Relaxed structures from a DFT study of these cases:
- (benzene)(1,3-cyclohexadiene)ruthenium adsorbed on a full inhibitor layer of bis(dimethylamino)dimethylsilane (bound by SiMe2(NMe2)2 + H* → SiC4H12N* + C2H7N; 2.1 per nm²) on amorphous SiO2 with 4.1 OH per nm²
- the reaction O-H* + Ru(C6H6)(chd) → O-Ru(C6H6)(chd·H)* (Ru(C6H6)(chd) = (benzene)(1,3-cyclohexadiene)ruthenium) at a full inhibitor layer of bis(dimethylamino)dimethylsilane (bound by SiMe2(NMe2)2 + H* → SiC4H12N* + C2H7N; 2.1 per nm²) on amorphous SiO2 with 4.1 OH per nm²
- the reaction [C4H12NSi]* + Ru(C6H6)(chd) → [C4H12NSi]Ru(C6H6)* + chd (Ru(C6H6)(chd) = (benzene)(1,3-cyclohexadiene)ruthenium) at a full inhibitor layer of bis(dimethylamino)dimethylsilane (bound by SiMe2(NMe2)2 + H* → SiC4H12N* + C2H7N; 2.1 per nm²) on amorphous SiO2 with 4.1 OH per nm²
- the reaction Ru(C6H6)(chd) → Ru(C6H6)* + chd (Ru(C6H6)(chd) = (benzene)(1,3-cyclohexadiene)ruthenium) at a full inhibitor layer of bis(dimethylamino)dimethylsilane (bound by SiMe2(NMe2)2 + H* → SiC4H12N* + C2H7N; 2.1 per nm²) on amorphous SiO2 with 4.1 OH per nm²
- (benzene)(1,3-cyclohexadiene)ruthenium adsorbed on a full inhibitor layer of bis(dimethylamino)dimethylsilane (bound by SiMe2(NMe2)2 + H* → SiC4H12N* + C2H7N; 2.1 per nm²), less one molecule per cell, on amorphous SiO2 with 4.1 OH per nm²
- the reaction O-H* + Ru(C6H6)(chd) → O-Ru(C6H6)(chd·H)* (Ru(C6H6)(chd) = (benzene)(1,3-cyclohexadiene)ruthenium) at a full inhibitor layer of bis(dimethylamino)dimethylsilane (bound by SiMe2(NMe2)2 + H* → SiC4H12N* + C2H7N; 2.1 per nm²), less one molecule per cell, on amorphous SiO2 with 4.1 OH per nm²
- the reaction [C4H12NSi]* + Ru(C6H6)(chd) → [C4H12NSi]Ru(C6H6)* + chd (Ru(C6H6)(chd) = (benzene)(1,3-cyclohexadiene)ruthenium) at a full inhibitor layer of bis(dimethylamino)dimethylsilane (bound by SiMe2(NMe2)2 + H* → SiC4H12N* + C2H7N; 2.1 per nm²), less one molecule per cell, on amorphous SiO2 with 4.1 OH per nm²
- the reaction Ru(C6H6)(chd) → Ru(C6H6)* + chd (Ru(C6H6)(chd) = (benzene)(1,3-cyclohexadiene)ruthenium) at a full inhibitor layer of bis(dimethylamino)dimethylsilane (bound by SiMe2(NMe2)2 + H* → SiC4H12N* + C2H7N; 2.1 per nm²), less one molecule per cell, on amorphous SiO2 with 4.1 OH per nm²

They can include metastable forms and reference structures, such as a clean host or a free molecule. Learned potentials proposed many of the starting structures, and made any amorphous part.

A slab (C8H34N2O60Si31), relaxed in r2SCAN+rVV10 with the first 34 atoms held:
135
Lattice="12.0481 0 0 -0.1842 12.0409 0 0 0 27.5" pbc="T T F"
H 6.495 8.504 6
H 1.397 2.37 6.221
H 5.891 4.253 6.189
H 11.44 11.547 6.235
O 0.269 11.591 6.618
O 0.771 2.226 6.933
O 8.161 3.645 7.092
H 10.633 4.226 7.212
Si 6.606 3.958 7.436
Si 6.571 8.685 7.449
Si 0.771 0.764 7.654
O 7.192 10.182 7.743
H 2.94 4.14 7.884
Si 9.444 3.98 8.027
O 5.941 2.668 8.148
O 7.549 7.546 8.092
O 5.076 8.57 8.086
O 2.237 0.405 8.21
O 6.488 5.182 8.481
O 9.145 0.083 8.704
O 11.695 0.874 8.784
O 9.067 5.368 8.81
O 3.884 10.753 8.875
O 9.703 2.679 8.951
Si 7.654 6.183 8.968
Si 7.948 10.878 9
Si 3.326 0.06 9.347
Si 10.2 1.178 9.301
Si 4.285 9.267 9.312
O 8.806 9.659 9.647
O 2.968 8.441 9.835
O 6.863 11.426 10.101
O 5.329 9.28 10.562
O 2.308 11.819 10.685
Si 3.023 4.298 9.331
O 3.013 5.893 9.47
O 4.471 1.166 9.661
Si 5.366 2.514 9.662
O 4.395 3.752 9.99
O 1.822 3.586 10.153
O 7.32 6.45 10.526
Si 2.846 7.024 10.58
O 6.558 2.623 10.77
O 10.344 1.08 10.898
Si 9.187 9.485 11.225
O 1.404 6.79 11.289
O 11.744 3.266 11.522
O 10.655 10.036 11.535
O 4.129 7.036 11.588
Si 1.314 3.309 11.669
O 9.01 7.97 11.733
Si 7.089 11.492 11.707
O 9.066 3.169 11.818
Si 10.489 2.334 11.908
Si 4.965 8.404 11.918
O 7.973 0.857 12.03
Si 7.608 2.421 11.985
Si 7.666 7.092 11.965
Si 2.003 0.281 12.141
O 8.142 10.347 12.108
O 1.965 1.917 12.221
O 0.316 11.812 12.36
O 6.404 7.971 12.509
O 1.701 4.573 12.642
O 5.84 11.363 12.722
Si 1.167 6.117 12.754
Si 11.407 10.619 12.844
O 3.992 9.259 12.876
O 7.957 5.984 13.084
O 2.741 11.605 13.266
O 10.763 1.831 13.396
O 11.706 6.118 13.359
O 0.223 9.359 13.377
O 7.078 2.787 13.465
H 9.308 3.88 13.588
O 1.934 7.179 13.734
H 5.151 5.168 13.901
O 10.368 11.275 13.924
Si 3.368 10.279 13.973
Si 1.136 8.468 14.38
H 8.003 10.441 14.442
Si 5.945 11.339 14.382
Si 10.325 0.756 14.527
O 9.29 4.228 14.489
Si 8.563 5.681 14.557
O 8.757 1.064 14.808
Si 7.372 1.92 14.844
O 6.207 0.806 14.93
C 4.777 4.996 14.915
H 3.742 5.342 14.941
Si 11.306 6.448 14.929
H 5.708 8.059 14.913
O 2.285 9.482 14.895
O 7.147 10.388 14.879
O 4.558 10.742 14.944
O 9.717 6.759 14.967
H 4.784 3.918 15.083
O 0.093 7.779 15.419
O 7.434 5.626 15.695
O 11.239 0.901 15.829
O 11.709 5.204 15.851
C 5.578 7.764 15.955
O 7.212 2.841 16.144
H 7.473 3.771 16.074
Si 5.828 5.942 16.117
H 11.324 1.783 16.288
H 2.211 3.491 16.319
H 4.57 8.05 16.262
H 6.29 8.361 16.525
H 2.568 5.113 16.925
H 9.542 3.957 17.039
C 2.006 4.198 17.127
Si 0.204 4.572 17.265
H 4.915 3.495 17.365
N 11.383 3.071 17.533
H 9.42 2.298 17.612
N 5.57 5.461 17.739
C 9.944 3.245 17.759
H 2.406 3.781 18.052
C 5.315 4.101 18.175
H 0.946 1.961 18.326
H 6.227 3.608 18.538
H 0.408 6.72 18.462
H 6.231 7.306 18.509
H 11.403 1.238 18.554
C 11.952 2.183 18.553
C 11.878 5.805 18.607
H 10.821 6.083 18.599
H 9.725 3.604 18.774
C 6.069 6.278 18.831
H 4.589 4.104 18.997
H 7.018 5.892 19.232
H 11.891 2.61 19.564
H 0.063 5.415 19.6
H 5.347 6.295 19.656

A slab (C20H48N2O60RuSi31), relaxed in r2SCAN+rVV10 with the first 34 atoms held:
162
Lattice="12.0481 0 0 -0.1842 12.0409 0 0 0 30" pbc="T T F"
H 6.495 8.504 6
H 1.397 2.37 6.221
H 5.891 4.253 6.189
H 11.44 11.547 6.235
O 0.269 11.591 6.618
O 0.771 2.226 6.933
O 8.161 3.645 7.092
H 10.633 4.226 7.212
Si 6.606 3.958 7.436
Si 6.571 8.685 7.449
Si 0.771 0.764 7.654
O 7.192 10.182 7.744
H 2.94 4.14 7.884
Si 9.444 3.98 8.027
O 5.941 2.668 8.148
O 7.549 7.546 8.092
O 5.076 8.57 8.086
O 2.237 0.405 8.21
O 6.488 5.182 8.481
O 9.145 0.083 8.704
O 11.695 0.874 8.784
O 9.067 5.368 8.81
O 3.884 10.753 8.875
O 9.703 2.679 8.951
Si 7.654 6.183 8.968
Si 7.948 10.878 9.001
Si 3.326 0.06 9.346
Si 10.2 1.178 9.301
Si 4.285 9.267 9.312
O 8.806 9.659 9.647
O 2.968 8.441 9.835
O 6.863 11.426 10.101
O 5.329 9.28 10.562
O 2.308 11.819 10.685
Si 3.013 4.305 9.337
O 2.981 5.898 9.499
O 4.472 1.169 9.666
Si 5.368 2.521 9.666
O 4.391 3.758 9.986
O 1.814 3.597 10.166
O 7.321 6.464 10.522
Si 2.826 7.034 10.608
O 6.564 2.652 10.775
O 10.347 1.077 10.899
Si 9.202 9.492 11.215
O 1.398 6.798 11.358
O 10.684 10.034 11.456
O 11.76 3.243 11.564
O 4.121 7.047 11.603
Si 1.327 3.315 11.688
O 9.019 7.98 11.741
Si 7.105 11.505 11.703
O 9.095 3.166 11.845
Si 10.505 2.303 11.944
Si 4.974 8.408 11.92
O 7.973 0.875 12.007
Si 7.625 2.443 11.986
Si 7.677 7.095 11.959
Si 2.019 0.306 12.134
O 8.161 10.359 12.105
O 2.021 1.939 12.225
O 0.314 11.885 12.321
O 6.413 7.969 12.515
O 1.71 4.574 12.672
O 5.865 11.376 12.731
Si 1.172 6.108 12.827
Si 11.438 10.643 12.752
O 4.015 9.278 12.877
O 7.978 5.963 13.051
O 0.37 9.424 13.191
O 2.757 11.626 13.255
O 10.779 1.791 13.428
O 7.094 2.798 13.474
O 11.736 6.06 13.513
H 9.443 3.898 13.686
H 4.868 5.462 13.79
O 1.931 7.19 13.792
O 10.358 11.219 13.822
Si 3.391 10.308 13.962
Si 1.153 8.549 14.302
H 7.958 10.346 14.319
Si 5.964 11.36 14.386
Si 10.34 0.675 14.544
Si 8.558 5.713 14.544
O 9.35 4.293 14.562
O 8.747 1.01 14.742
H 4.952 3.957 14.699
Si 7.407 1.912 14.834
C 4.72 5.021 14.78
O 9.658 6.855 14.941
O 2.311 9.509 14.881
O 7.179 10.413 14.883
O 4.577 10.76 14.944
O 6.216 0.82 14.959
H 3.66 5.119 15.027
Si 11.262 6.612 14.997
H 5.763 8.123 15.013
H 2.419 1.847 15.078
O -0.013 8.029 15.296
H 0.999 11.848 15.548
O 7.386 5.648 15.637
O 11.192 0.758 15.841
H 0.255 2.659 15.859
Si 5.767 5.901 16.034
C 5.513 7.733 16.001
C 2.167 1.656 16.125
H 7.544 3.764 16.073
O 7.308 2.829 16.152
O 11.671 5.65 16.226
H 4.472 7.991 16.21
C 1.844 0.178 16.334
H 2.588 11.645 16.278
C 1.061 2.602 16.591
H 3.067 1.875 16.711
H 1.472 3.614 16.672
H 6.144 8.276 16.707
H 8.27 11.72 16.76
H 4.612 3.467 16.95
H 9.663 4.231 17.111
H 2.309 6.022 17.546
H 9.647 9.828 17.524
N 5.46 5.276 17.596
C 8.834 11.826 17.679
C 1.07 11.966 17.701
Si 11.903 5.982 17.834
H -0.001 8.499 17.779
Ru 11.169 0.487 17.881
H 8.445 1.855 17.941
C 4.945 3.949 17.867
H 10.385 7.917 17.927
C 0.542 2.196 17.951
C 9.537 4.637 18.116
H 8.87 5.514 18.065
C 9.634 10.745 18.094
C 11.418 7.735 18.235
H 1.305 11.005 18.153
C 9.027 1.035 18.336
H 5.707 3.301 18.319
C 1.624 5.713 18.342
C 1.053 1.027 18.574
H 0.178 2.996 18.588
H 4.092 4.002 18.556
H 1.838 4.67 18.576
H 6.29 6.941 18.577
H 9.024 3.882 18.72
N 10.837 4.931 18.698
C 5.882 5.956 18.803
H 1.865 6.316 19.222
C 10.474 10.922 19.229
H 6.655 5.386 19.339
H 11.458 7.852 19.323
C 9.866 1.192 19.47
H 5.036 6.09 19.491
H 11.133 10.125 19.545
H 1.13 0.934 19.651
C 10.616 0.095 19.96
H 9.93 2.15 19.972
C 10.78 5.124 20.133
H 10.106 5.943 20.435
H 11.774 5.344 20.531
H 10.424 4.214 20.632
H 11.261 0.225 20.82

A slab (C20H48N2O60RuSi31), relaxed in r2SCAN+rVV10 with the first 34 atoms held:
162
Lattice="12.0481 0 0 -0.1842 12.0409 0 0 0 30" pbc="T T F"
H 6.495 8.504 6
H 1.397 2.37 6.221
H 5.891 4.253 6.189
H 11.44 11.547 6.235
O 0.269 11.591 6.618
O 0.771 2.226 6.933
O 8.161 3.645 7.092
H 10.633 4.226 7.212
Si 6.606 3.958 7.436
Si 6.571 8.685 7.449
Si 0.771 0.764 7.654
O 7.192 10.182 7.744
H 2.94 4.14 7.884
Si 9.444 3.98 8.027
O 5.941 2.668 8.148
O 7.549 7.546 8.092
O 5.076 8.57 8.086
O 2.237 0.405 8.21
O 6.488 5.182 8.481
O 9.145 0.083 8.704
O 11.695 0.874 8.784
O 9.067 5.368 8.81
O 3.884 10.753 8.875
O 9.703 2.679 8.951
Si 7.654 6.183 8.968
Si 7.948 10.878 9.001
Si 3.326 0.06 9.346
Si 10.2 1.178 9.301
Si 4.285 9.267 9.312
O 8.806 9.659 9.647
O 2.968 8.441 9.835
O 6.863 11.426 10.101
O 5.329 9.28 10.562
O 2.308 11.819 10.685
Si 3.015 4.3 9.336
O 2.996 5.894 9.484
O 4.475 1.166 9.665
Si 5.369 2.518 9.667
O 4.389 3.751 9.989
O 1.811 3.598 10.165
O 7.313 6.466 10.519
Si 2.833 7.028 10.593
O 6.565 2.647 10.778
O 10.339 1.071 10.9
Si 9.183 9.491 11.224
O 1.398 6.795 11.321
O 10.651 10.051 11.496
O 11.754 3.224 11.563
O 4.122 7.04 11.594
Si 1.319 3.307 11.684
O 9.005 7.978 11.747
Si 7.086 11.506 11.701
O 9.093 3.151 11.868
Si 4.968 8.404 11.917
O 7.973 0.865 12.005
Si 10.504 2.284 11.962
Si 7.619 2.43 11.995
Si 7.663 7.091 11.96
Si 2.008 0.303 12.131
O 8.128 10.347 12.113
O 2.019 1.936 12.226
O 0.301 11.885 12.308
O 6.403 7.968 12.52
O 1.686 4.574 12.662
O 5.829 11.399 12.712
Si 1.147 6.11 12.784
Si 11.436 10.65 12.78
O 4.003 9.271 12.868
O 7.947 5.952 13.048
O 0.372 9.423 13.187
O 2.729 11.609 13.257
O 10.789 1.777 13.447
O 11.686 6.106 13.406
O 7.075 2.77 13.481
H 9.389 3.897 13.629
H 4.895 5.584 13.734
O 1.905 7.169 13.771
O 10.411 11.224 13.902
Si 3.367 10.289 13.956
H 7.852 10.233 14.166
Si 1.137 8.527 14.293
Si 5.932 11.347 14.366
H 4.961 4.012 14.523
O 9.334 4.277 14.516
Si 8.54 5.694 14.534
Si 10.345 0.691 14.593
O 8.736 0.977 14.724
C 4.729 5.066 14.683
Si 7.404 1.883 14.838
O 7.135 10.355 14.801
H 3.664 5.152 14.914
Si 11.241 6.596 14.919
O 9.639 6.841 14.919
O 2.306 9.468 14.877
O 4.548 10.755 14.937
O 6.216 0.788 14.979
H 5.837 8.156 15.211
O -0.037 8.005 15.277
H 0.932 11.932 15.455
H 2.459 1.891 15.613
O 7.387 5.627 15.646
O 11.12 0.867 15.939
Si 5.756 5.837 16.02
H 7.578 3.725 16.104
O 11.7 5.559 16.059
C 5.506 7.668 16.13
O 7.329 2.792 16.162
H 2.454 11.438 16.187
H 4.45 7.907 16.277
C 1.554 12.032 16.346
H 8.289 11.206 16.445
C 2.162 1.44 16.565
H 0.332 2.604 16.552
H 4.346 3.455 16.746
H 10.135 3.804 16.808
H 6.069 8.13 16.944
H 3.056 1.424 17.201
H 2.336 5.166 17.224
C 1.104 2.291 17.257
H 9.651 9.35 17.316
C 8.761 11.308 17.411
N 5.446 5.07 17.516
H 1.566 3.201 17.646
C 0.873 11.448 17.559
H 8.239 1.31 17.695
C 4.803 3.782 17.679
Si -0.026 5.783 17.667
H 2.183 6.841 17.75
H 1.009 10.38 17.713
H 11.716 8.263 17.773
Ru 11.021 0.084 17.877
C 9.996 3.963 17.876
C 1.814 5.825 17.919
C 9.545 10.259 17.891
H 5.516 3.007 17.985
H 9.117 4.615 18.027
C 8.806 0.496 18.127
H 10.227 7.4 18.205
H 9.773 2.991 18.318
C 11.317 7.39 18.289
C 0.507 1.559 18.434
H 4.013 3.84 18.44
N 11.205 4.503 18.476
H 6.55 6.501 18.591
C 0.909 0.224 18.71
C 6.052 5.542 18.743
H 2.107 5.536 18.931
H 6.802 4.832 19.122
C 10.288 10.471 19.091
H 0.215 2.176 19.278
C 9.439 0.648 19.369
H 11.559 7.479 19.353
H 10.974 9.715 19.447
H 5.297 5.676 19.53
H 0.756 11.861 19.717
H 9.333 1.569 19.929
C 11.119 4.579 19.918
C 10.093 11.658 19.855
H 10.959 3.581 20.348
H -0.001 4.97 20.345
H 10.291 5.218 20.267
H 10.645 11.801 20.776

A slab (C14H40N2O60RuSi31), relaxed in r2SCAN+rVV10 with the first 34 atoms held:
148
Lattice="12.0481 0 0 -0.1842 12.0409 0 0 0 30" pbc="T T F"
H 6.495 8.504 6
H 1.397 2.37 6.221
H 5.891 4.253 6.189
H 11.44 11.547 6.235
O 0.269 11.591 6.618
O 0.771 2.226 6.933
O 8.161 3.645 7.092
H 10.633 4.226 7.212
Si 6.606 3.958 7.436
Si 6.571 8.685 7.449
Si 0.771 0.764 7.654
O 7.192 10.182 7.744
H 2.94 4.14 7.884
Si 9.444 3.98 8.027
O 5.941 2.668 8.148
O 7.549 7.546 8.092
O 5.076 8.57 8.086
O 2.237 0.405 8.21
O 6.488 5.182 8.481
O 9.145 0.083 8.704
O 11.695 0.874 8.784
O 9.067 5.368 8.81
O 3.884 10.753 8.875
O 9.703 2.679 8.951
Si 7.654 6.183 8.968
Si 7.948 10.878 9.001
Si 3.326 0.06 9.346
Si 10.2 1.178 9.301
Si 4.285 9.267 9.312
O 8.806 9.659 9.647
O 2.968 8.441 9.835
O 6.863 11.426 10.101
O 5.329 9.28 10.562
O 2.308 11.819 10.685
Si 2.957 4.255 9.346
O 2.97 5.855 9.469
Si 5.351 2.513 9.643
O 4.482 1.148 9.658
O 4.329 3.704 10.005
O 1.727 3.549 10.162
O 7.36 6.442 10.543
O 6.621 2.638 10.63
Si 2.861 7.011 10.56
O 10.239 1.051 10.908
Si 9.211 9.518 11.226
O 1.43 6.799 11.291
O 4.166 7.006 11.539
O 10.726 9.961 11.483
O 11.705 3.084 11.739
Si 1.269 3.236 11.699
Si 7.094 11.559 11.69
O 8.988 8.025 11.775
O 9.015 3.149 11.915
Si 4.993 8.372 11.897
Si 10.363 2.213 12.048
Si 7.5 2.549 11.987
Si 7.696 7.073 11.992
O 8.23 10.483 12.107
Si 2.036 0.259 12.155
O 7.754 0.959 12.199
O 2.019 1.89 12.25
O 0.348 11.784 12.341
O 6.42 7.953 12.523
O 1.689 4.534 12.614
O 5.791 11.269 12.614
Si 1.201 6.084 12.728
Si 11.553 10.484 12.772
O 4.002 9.192 12.872
O 8.043 5.99 13.131
O 6.625 3.161 13.197
O 0.504 9.266 13.162
O 11.739 6.135 13.315
O 2.791 11.568 13.269
O 10.48 1.543 13.492
O 2.017 7.072 13.748
Si 3.432 10.243 13.958
O 10.572 10.953 13.973
H 7.892 10.693 14.185
Si 5.819 11.632 14.206
Si 1.271 8.423 14.313
O 5.683 1.103 14.564
H 4.81 5.564 14.596
H 4.431 7.289 14.609
Si 10.55 0.413 14.684
Si 6.574 2.475 14.695
Si 8.449 6.026 14.712
O 7.337 11.244 14.761
Si 11.364 6.513 14.872
O 9.814 6.89 14.911
O 2.391 9.43 14.912
O 4.68 10.708 14.888
H 2.548 4.362 14.989
O 8.09 2.115 15.052
H 8.621 3.639 15.133
C 4.588 6.416 15.243
H 1.641 2.897 15.271
O 0.162 7.845 15.344
O 12.02 0.644 15.422
O 8.696 4.601 15.38
O 7.362 6.887 15.541
O 5.742 3.367 15.742
H 3.642 6.22 15.743
H 0.083 1.515 15.816
C 2.126 3.738 15.777
O 11.75 5.279 15.831
Ru 8.689 0.454 16.16
H 2.973 3.342 16.338
H 6.146 4.084 16.292
Si 5.979 6.764 16.394
H 5.717 9.195 16.635
Si 0.896 4.682 16.791
H 2.172 6.818 17.155
C 5.737 8.352 17.329
H 8.515 9.86 17.444
N 6.21 5.418 17.501
H 10.698 11.071 17.451
H 4.18 4.905 17.617
C 9.777 11.607 17.642
H 10.879 1.565 17.688
C 8.539 10.922 17.655
C 9.967 0.989 17.783
H 8.723 2.751 17.837
H 8.266 5.77 17.753
C 1.588 6.123 17.761
C 8.73 1.67 17.9
N 0.125 3.573 17.895
H 4.786 8.351 17.869
H 6.385 11.072 17.94
C 7.321 11.62 17.941
H 10.388 4.665 18.012
C 7.498 0.962 18.084
H 6.537 8.514 18.056
H 6.566 1.503 18.191
H 1.828 2.362 18.156
H 0.758 6.697 18.181
C 5.047 4.991 18.27
C 7.4 5.47 18.341
H 2.215 5.789 18.591
C 1.019 2.795 18.745
H 5.232 4.004 18.709
C 11.088 4.155 18.676
H 7.603 4.479 18.762
H 4.805 5.683 19.09
H 0.471 1.971 19.217
H 10.545 3.37 19.212
H 7.284 6.166 19.186
H 11.445 4.872 19.433
H 1.463 3.392 19.558

A slab (C8H34N2O60Si31), relaxed in r2SCAN+rVV10 with the first 34 atoms held:
135
Lattice="12.0481 0 0 -0.1842 12.0409 0 0 0 27.5" pbc="T T F"
H 6.495 8.504 6
H 1.397 2.37 6.221
H 5.891 4.253 6.189
H 11.44 11.547 6.235
O 0.269 11.591 6.618
O 0.771 2.226 6.933
O 8.161 3.645 7.092
H 10.633 4.226 7.212
Si 6.606 3.958 7.436
Si 6.571 8.685 7.449
Si 0.771 0.764 7.654
O 7.192 10.182 7.743
H 2.94 4.14 7.884
Si 9.444 3.98 8.027
O 5.941 2.668 8.148
O 7.549 7.546 8.092
O 5.076 8.57 8.086
O 2.237 0.405 8.21
O 6.488 5.182 8.481
O 9.145 0.083 8.704
O 11.695 0.874 8.784
O 9.067 5.368 8.81
O 3.884 10.753 8.875
O 9.703 2.679 8.951
Si 7.654 6.183 8.968
Si 7.948 10.878 9
Si 3.326 0.06 9.347
Si 10.2 1.178 9.301
Si 4.285 9.267 9.312
O 8.806 9.659 9.647
O 2.968 8.441 9.835
O 6.863 11.426 10.101
O 5.329 9.28 10.562
O 2.308 11.819 10.685
Si 3.021 4.295 9.331
O 3.007 5.889 9.478
O 4.472 1.164 9.661
Si 5.367 2.513 9.664
O 4.392 3.748 9.99
O 1.815 3.578 10.144
O 7.323 6.449 10.528
Si 2.845 7.026 10.582
O 6.555 2.62 10.777
O 10.34 1.075 10.898
Si 9.185 9.483 11.223
O 1.398 6.806 11.286
O 11.737 3.259 11.524
O 10.657 10.03 11.521
O 4.126 7.038 11.59
Si 1.305 3.308 11.659
O 9.009 7.97 11.737
Si 7.088 11.494 11.705
O 9.064 3.163 11.827
Si 10.484 2.324 11.914
Si 4.969 8.403 11.921
O 7.972 0.856 12.036
Si 7.602 2.419 11.997
Si 7.668 7.087 11.969
Si 2 0.281 12.14
O 8.138 10.346 12.108
O 1.959 1.919 12.22
O 0.313 11.811 12.357
O 6.407 7.967 12.513
O 1.689 4.581 12.621
Si 1.158 6.125 12.744
O 5.832 11.374 12.713
Si 11.404 10.614 12.833
O 3.994 9.263 12.874
O 7.977 5.983 13.086
O 2.737 11.607 13.267
O 10.764 1.817 13.4
O 11.699 6.127 13.355
O 0.228 9.359 13.364
O 7.077 2.784 13.479
H 9.312 3.866 13.567
O 1.929 7.174 13.736
O 10.347 11.257 13.901
Si 3.367 10.28 13.97
Si 1.136 8.472 14.374
H 7.974 10.396 14.362
Si 5.938 11.348 14.37
Si 10.318 0.732 14.526
O 9.319 4.215 14.468
Si 8.582 5.658 14.552
O 8.758 1.062 14.819
O 7.142 10.382 14.847
O 6.214 0.801 14.94
Si 7.375 1.923 14.864
Si 11.315 6.453 14.931
O 2.284 9.485 14.891
O 4.557 10.745 14.941
H 1.629 2.894 15
O 9.723 6.742 14.991
H 6.001 8.266 15.219
H 2.62 4.324 15.303
H 4.749 7.023 15.303
O 0.087 7.794 15.414
O 7.428 5.575 15.668
O 11.251 0.838 15.815
C 2.022 3.545 15.784
O 11.731 5.224 15.864
C 5.452 7.614 15.898
H 7.316 3.81 16.037
O 7.234 2.85 16.161
H 11.402 1.72 16.271
H 2.703 2.952 16.399
H 4.872 8.249 16.571
Si 0.658 4.289 16.791
Si 6.583 6.476 16.817
H 9.848 3.948 17.034
H 7.355 9.227 16.96
H 5.003 4.618 17.117
H 9.054 8.751 17.053
N 11.685 2.991 17.387
C 8.085 8.702 17.571
C 10.321 3.333 17.797
C 5.647 5.197 17.784
H 1.885 6.186 17.768
N 7.673 7.332 17.815
H 9.729 2.419 17.902
H 1.297 1.885 18.083
H 9.621 6.555 18.134
C 1.318 5.343 18.172
H 6.289 4.481 18.3
C 0.283 2.141 18.394
H 11.772 1.207 18.498
H 5.015 5.685 18.529
H 8.189 9.24 18.521
C 8.635 6.607 18.622
H 10.299 3.867 18.757
H 1.986 4.782 18.829
H 8.298 5.586 18.807
H 0.51 5.755 18.781
H 0.329 2.628 19.377
H 8.772 7.097 19.593

A slab (C14H40N2O60RuSi31), relaxed in r2SCAN+rVV10 with the first 34 atoms held:
148
Lattice="12.0481 0 0 -0.1842 12.0409 0 0 0 30" pbc="T T F"
H 6.495 8.504 6
H 1.397 2.37 6.221
H 5.891 4.253 6.189
H 11.44 11.547 6.235
O 0.269 11.591 6.618
O 0.771 2.226 6.933
O 8.161 3.645 7.092
H 10.633 4.226 7.212
Si 6.606 3.958 7.436
Si 6.571 8.685 7.449
Si 0.771 0.764 7.654
O 7.192 10.182 7.744
H 2.94 4.14 7.884
Si 9.444 3.98 8.027
O 5.941 2.668 8.148
O 7.549 7.546 8.092
O 5.076 8.57 8.086
O 2.237 0.405 8.21
O 6.488 5.182 8.481
O 9.145 0.083 8.704
O 11.695 0.874 8.784
O 9.067 5.368 8.81
O 3.884 10.753 8.875
O 9.703 2.679 8.951
Si 7.654 6.183 8.968
Si 7.948 10.878 9.001
Si 3.326 0.06 9.346
Si 10.2 1.178 9.301
Si 4.285 9.267 9.312
O 8.806 9.659 9.647
O 2.968 8.441 9.835
O 6.863 11.426 10.101
O 5.329 9.28 10.562
O 2.308 11.819 10.685
Si 3.021 4.293 9.33
O 3.014 5.888 9.474
O 4.474 1.162 9.66
Si 5.368 2.512 9.664
O 4.391 3.745 9.992
O 1.812 3.576 10.139
O 7.32 6.451 10.528
Si 2.848 7.024 10.578
O 6.56 2.62 10.774
O 10.344 1.078 10.898
Si 9.18 9.481 11.225
O 1.401 6.801 11.28
O 11.742 3.259 11.539
O 10.651 10.027 11.525
O 4.127 7.039 11.59
Si 1.312 3.306 11.659
O 9.002 7.969 11.74
Si 7.085 11.499 11.704
O 9.068 3.162 11.832
Si 10.488 2.321 11.922
Si 4.967 8.404 11.922
O 7.977 0.857 12.032
Si 7.605 2.421 11.996
Si 7.663 7.083 11.972
Si 1.994 0.28 12.137
O 8.129 10.344 12.109
O 1.962 1.916 12.215
O 0.306 11.811 12.351
O 6.402 7.965 12.522
O 1.716 4.579 12.612
Si 1.176 6.119 12.74
O 5.825 11.387 12.708
Si 11.403 10.612 12.834
O 4 9.264 12.883
O 7.965 5.976 13.087
O 2.725 11.603 13.264
O 10.763 1.805 13.406
O 11.719 6.103 13.35
O 0.23 9.358 13.363
O 7.069 2.785 13.474
H 9.311 3.872 13.571
O 1.94 7.179 13.724
O 10.348 11.249 13.906
Si 3.361 10.284 13.972
H 7.907 10.313 14.249
Si 1.139 8.467 14.369
Si 5.93 11.359 14.366
Si 10.302 0.722 14.53
O 9.319 4.219 14.473
Si 8.58 5.664 14.556
O 8.743 1.063 14.81
H 4.682 5.607 14.809
O 7.144 10.4 14.831
O 6.203 0.809 14.948
Si 7.365 1.928 14.86
H 1.262 2.702 14.947
Si 11.318 6.441 14.917
O 9.732 6.751 14.947
O 2.283 9.482 14.893
O 4.544 10.77 14.939
H 2.457 3.99 15.168
O 0.093 7.779 15.405
H 5.661 8.368 15.353
C 1.792 3.302 15.691
O 7.44 5.573 15.678
O 11.21 0.831 15.837
O 11.703 5.222 15.876
C 4.794 5.404 15.88
H 7.341 3.814 16.026
H 4.934 4.325 15.994
O 7.229 2.857 16.158
H 11.283 1.708 16.324
H 2.423 2.625 16.273
H 9.493 9.02 16.334
H 3.853 5.679 16.363
C 5.531 8.155 16.416
Si 6.245 6.377 16.586
H 4.463 8.128 16.648
Si 0.578 4.198 16.76
H 5.932 9.057 16.919
H 9.762 4.07 17.042
C 9.13 8.911 17.347
H 7.952 10.713 17.274
N 11.525 3.001 17.426
H 1.933 6.035 17.698
H 10.117 6.998 17.731
C 10.198 3.462 17.832
C 8.268 9.891 17.905
H 9.538 2.604 17.994
Ru 7.31 7.896 18.003
C 1.363 5.201 18.115
C 9.468 7.772 18.123
H 1.063 1.81 18.152
H 7.984 4.859 18.29
N 6.251 6.036 18.353
C 0.075 2.153 18.464
H 11.502 1.267 18.619
H 6.512 3.968 18.732
H 2.042 4.605 18.728
H 4.373 6.925 18.713
H 10.23 4.048 18.763
C 7.051 4.916 18.846
H 0.6 5.627 18.773
H 4.442 5.184 19.055
C 5 6.128 19.108
C 7.817 9.828 19.256
H 0.172 2.68 19.423
C 8.904 7.647 19.422
H 7.198 10.617 19.663
H 7.286 5.058 19.906
H 9.094 6.746 19.993
C 8.113 8.689 20.008
H 5.215 6.349 20.159
H 7.736 8.578 21.017
